Relaxed surfaces of Hf3AlN (Cmcm)

Miller indices refer to the conventional cell with roughly a = 3.3 Å, b = 11.3 Å, c = 8.8 Å. A slab's termination, or an adsorbate's site, needn't be the most stable one. Unless it was free, the lattice is the bulk crystal's, which may come from another functional.

A (130) slab with H added as an adsorbate (Al8HHf24N8), relaxed in r2SCAN with the first 20 atoms held:
41
Lattice="7.5367 0 0 0 8.8557 0 0 0 23.6674" pbc="T T F"
Al 2.105 6.642 6.254
Hf 7.423 4.809 6.653
Hf 4.91 6.642 6.665
Hf 7.423 8.475 6.653
N 5.326 0.01 6.829
N 5.326 4.418 6.829
Al 0.99 2.214 7.08
Hf 3.208 0.393 7.207
Hf 3.208 4.034 7.207
Hf 5.702 2.214 7.318
Al 0.007 6.642 8.728
Hf 2.862 6.642 9.025
Hf 5.389 4.789 9.114
Hf 5.389 8.495 9.114
N 3.169 0.018 9.374
N 3.169 4.41 9.374
Hf 0.993 0.423 9.545
Hf 0.993 4.005 9.545
Hf 3.62 2.214 9.694
Al 6.384 2.214 9.983
Al 5.338 6.642 11.19
Hf 0.566 6.642 11.471
Hf 3.193 4.85 11.626
Hf 3.193 8.434 11.626
N 1.013 4.449 11.795
N 1.013 8.835 11.795
Hf 6.33 0.362 12.054
Hf 1.322 2.214 12.114
Hf 6.33 4.066 12.054
Al 4.178 2.214 12.414
Hf 6.005 6.642 13.868
Hf 0.983 4.819 13.959
Hf 0.983 8.465 13.959
Al 3.204 6.642 14.144
N 6.408 4.437 14.327
N 6.408 8.847 14.327
Hf 4.301 0.433 14.531
Hf 6.826 2.214 14.495
Hf 4.301 3.995 14.531
Al 2.058 2.214 14.875
H 5.067 2.214 15.495

A (130) slab with H added as an adsorbate (Al8HHf24N8), relaxed in r2SCAN with the first 20 atoms held:
41
Lattice="7.5367 0 0 0 8.8557 0 0 0 23.6674" pbc="T T F"
Al 2.105 6.642 6.254
Hf 7.423 4.809 6.653
Hf 4.91 6.642 6.665
Hf 7.423 8.475 6.653
N 5.326 0.01 6.829
N 5.326 4.418 6.829
Al 0.99 2.214 7.08
Hf 3.208 0.393 7.207
Hf 3.208 4.034 7.207
Hf 5.702 2.214 7.318
Al 0.007 6.642 8.728
Hf 2.862 6.642 9.025
Hf 5.389 4.789 9.114
Hf 5.389 8.495 9.114
N 3.169 0.018 9.374
N 3.169 4.41 9.374
Hf 0.993 0.423 9.545
Hf 0.993 4.005 9.545
Hf 3.62 2.214 9.694
Al 6.384 2.214 9.983
Al 5.331 6.642 11.203
Hf 0.57 6.642 11.459
Hf 3.188 4.842 11.612
Hf 3.188 8.441 11.612
N 1.018 4.448 11.814
N 1.018 8.835 11.814
Hf 6.338 0.359 12.057
Hf 1.327 2.214 12.137
Hf 6.338 4.069 12.058
Al 4.18 2.214 12.425
Hf 6.041 6.642 13.886
Hf 0.966 4.874 13.98
Al 3.245 6.642 14.043
Hf 0.966 8.409 13.98
N 6.374 0.024 14.327
N 6.374 4.404 14.327
Hf 4.289 0.391 14.506
Hf 6.815 2.214 14.497
Hf 4.289 4.038 14.506
Al 2.077 2.214 14.881
H 0.301 6.642 14.903

A (130) slab with OH added as an adsorbate (Al8HHf24N8O), relaxed in r2SCAN with the first 20 atoms held:
42
Lattice="7.5367 0 0 0 8.8557 0 0 0 23.6674" pbc="T T F"
Al 2.105 6.642 6.254
Hf 7.423 4.809 6.653
Hf 4.91 6.642 6.665
Hf 7.423 8.475 6.653
N 5.326 0.01 6.829
N 5.326 4.418 6.829
Al 0.99 2.214 7.08
Hf 3.208 0.393 7.207
Hf 3.208 4.034 7.207
Hf 5.702 2.214 7.318
Al 0.007 6.642 8.728
Hf 2.862 6.642 9.025
Hf 5.389 4.789 9.114
Hf 5.389 8.495 9.114
N 3.169 0.018 9.374
N 3.169 4.41 9.374
Hf 0.993 0.423 9.545
Hf 0.993 4.005 9.545
Hf 3.62 2.214 9.694
Al 6.384 2.214 9.983
Al 5.33 6.642 11.213
Hf 0.572 6.642 11.478
Hf 3.186 4.833 11.605
Hf 3.186 8.451 11.605
N 1.024 4.443 11.823
N 1.024 8.84 11.823
Hf 6.348 0.356 12.054
Hf 6.348 4.072 12.054
Hf 1.335 2.214 12.153
Al 4.195 2.214 12.406
Al 3.296 6.642 13.947
Hf 6.065 6.642 13.909
Hf 0.986 4.858 14.007
Hf 0.986 8.426 14.007
N 6.361 0.057 14.317
N 6.361 4.371 14.317
Hf 4.279 0.398 14.49
Hf 6.814 2.214 14.495
Hf 4.279 4.031 14.491
Al 2.067 2.214 14.912
O 0.289 6.641 15.241
H 0.246 6.642 16.203
